Relaxed structures from a DFT study of these cases:
- Ga in place of one Ti atom 1.3 Å below the Al-terminated Al3Ti(110) surface
- Ga in place of one Ti atom 4.0 Å below the Al-terminated Al3Ti(110) surface

They can include metastable forms, forms that only their symmetry keeps from distorting, and reference structures, such as a clean host or a free molecule. Many lattices were held, and may come from another functional. Learned potentials proposed many of the starting structures, and made any amorphous part.

A slab (42 Al, 1 Ga and 11 Ti atoms), relaxed in rev-vdW-DF2 with the first 18 atoms held:
54
Lattice="9.1961 0 0 -4.0263 7.6053 0 0 0 24.3" pbc="T T F"
Al 4.598 0 5.5
Al 6.992 1.268 5.5
Al 0.191 2.535 5.5
Al 2.585 3.803 5.5
Al 4.979 5.07 5.5
Al -1.823 6.338 5.5
Ti 0 0 6.854
Al 2.394 1.268 6.854
Ti 4.789 2.535 6.854
Al -2.013 3.803 6.854
Ti 0.381 5.07 6.854
Al 2.776 6.338 6.854
Al 4.598 0 8.209
Al 6.992 1.268 8.209
Al 0.191 2.535 8.209
Al 2.585 3.803 8.209
Al 4.979 5.07 8.209
Al -1.823 6.338 8.209
Ti 2.389 1.265 9.621
Al 4.789 2.535 9.57
Ti -2.007 3.806 9.621
Al 0.387 5.073 9.561
Al 5.164 7.602 9.561
Ti 2.775 6.338 9.677
Al 6.991 1.263 10.936
Al 0.191 2.535 10.927
Al 2.586 3.808 10.936
Al 4.974 5.072 10.936
Al -1.823 6.338 10.927
Al 0.577 7.603 10.936
Ti 0.382 5.071 12.249
Ti 5.167 7.605 12.249
Al 2.391 1.266 12.305
Ti 4.788 2.535 12.283
Al -2.011 3.804 12.304
Al 2.775 6.338 12.494
Al 4.566 0.007 13.645
Al 7.003 1.297 13.645
Al 0.189 2.535 13.612
Al 2.571 3.774 13.645
Al 5.009 5.064 13.644
Al -1.824 6.338 13.612
Ti 2.377 1.26 15.013
Ti -2 3.811 15.013
Al 4.787 2.536 15.103
Al 0.446 5.106 15.091
Al 5.1 7.57 15.09
Ga 2.773 6.339 16.001
Al 0.188 2.536 16.25
Al -1.826 6.339 16.25
Al 4.495 0.161 16.454
Al 6.914 1.441 16.454
Al 2.659 3.631 16.454
Al 5.077 4.911 16.453

A slab (42 Al, 1 Ga and 11 Ti atoms), relaxed in rev-vdW-DF2 with the first 18 atoms held:
54
Lattice="9.1961 0 0 -4.0263 7.6053 0 0 0 24.3" pbc="T T F"
Al 4.598 0 5.5
Al 6.992 1.268 5.5
Al 0.191 2.535 5.5
Al 2.585 3.803 5.5
Al 4.979 5.07 5.5
Al -1.823 6.338 5.5
Ti 0 0 6.854
Al 2.394 1.268 6.854
Ti 4.789 2.535 6.854
Al -2.013 3.803 6.854
Ti 0.381 5.07 6.854
Al 2.776 6.338 6.854
Al 4.598 0 8.209
Al 6.992 1.268 8.209
Al 0.191 2.535 8.209
Al 2.585 3.803 8.209
Al 4.979 5.07 8.209
Al -1.823 6.338 8.209
Al 0.006 0.001 9.565
Ti 2.389 1.265 9.633
Al 4.789 2.535 9.642
Ti -2.008 3.806 9.633
Al 0.378 5.066 9.565
Ti 2.776 6.338 9.683
Al 7.024 1.278 10.909
Al 2.554 3.792 10.909
Al 5.007 5.09 10.91
Al 0.546 7.585 10.909
Al 0.191 2.535 10.953
Al -1.822 6.338 10.953
Ti 0.423 5.093 12.286
Al 2.777 6.338 12.34
Ti 5.13 7.585 12.286
Al 2.371 1.256 12.351
Al -1.986 3.817 12.351
Ga 4.792 2.537 12.642
Al 7.054 1.246 13.725
Al 0.192 2.536 13.664
Al 2.526 3.827 13.725
Al 4.996 5.135 13.725
Al -1.822 6.34 13.664
Al 0.558 7.544 13.725
Ti 2.777 6.339 15.011
Ti 2.398 1.27 15.122
Ti -2.014 3.803 15.121
Al 0.01 0.006 15.212
Al 0.374 5.067 15.211
Al 4.79 2.536 15.534
Al 0.192 2.537 16.321
Al -1.82 6.339 16.321
Al 7.008 1.244 16.357
Al 2.574 3.83 16.357
Al 4.968 5.097 16.356
Al 0.587 7.581 16.357

A slab (42 Al, 1 Ga and 11 Ti atoms), relaxed in rev-vdW-DF2 with the first 18 atoms held:
54
Lattice="9.1961 0 0 -4.0263 7.6053 0 0 0 24.3" pbc="T T F"
Al 4.598 0 5.5
Al 6.992 1.268 5.5
Al 0.191 2.535 5.5
Al 2.585 3.803 5.5
Al 4.979 5.07 5.5
Al -1.823 6.338 5.5
Ti 0 0 6.854
Al 2.394 1.268 6.854
Ti 4.789 2.535 6.854
Al -2.013 3.803 6.854
Ti 0.381 5.07 6.854
Al 2.776 6.338 6.854
Al 4.598 0 8.209
Al 6.992 1.268 8.209
Al 0.191 2.535 8.209
Al 2.585 3.803 8.209
Al 4.979 5.07 8.209
Al -1.823 6.338 8.209
Al 0.004 0.002 9.565
Ti 2.39 1.266 9.629
Ti -2.009 3.805 9.629
Al 0.378 5.068 9.565
Al 4.789 2.535 9.663
Ti 2.775 6.338 9.682
Al 7.02 1.282 10.909
Al 0.19 2.536 10.948
Al 2.558 3.788 10.91
Al 5.006 5.085 10.909
Al -1.823 6.339 10.948
Al 0.544 7.591 10.91
Al 2.378 1.26 12.342
Al -1.998 3.813 12.341
Ti 0.42 5.091 12.284
Al 2.775 6.338 12.338
Ti 5.132 7.585 12.284
Ga 4.79 2.535 12.777
Al 7.06 1.234 13.724
Al 0.19 2.536 13.656
Al 2.52 3.835 13.723
Al 4.99 5.143 13.723
Al -1.822 6.339 13.657
Al 0.563 7.532 13.724
Ti 2.777 6.337 15.013
Ti 2.407 1.273 15.115
Ti 7.173 3.796 15.114
Al 0.018 0.008 15.21
Al 0.367 5.061 15.21
Al 4.791 2.534 15.619
Al 0.192 2.534 16.315
Al -1.82 6.337 16.316
Al 7.015 1.232 16.356
Al 2.566 3.836 16.356
Al 4.965 5.106 16.356
Al 0.59 7.568 16.356
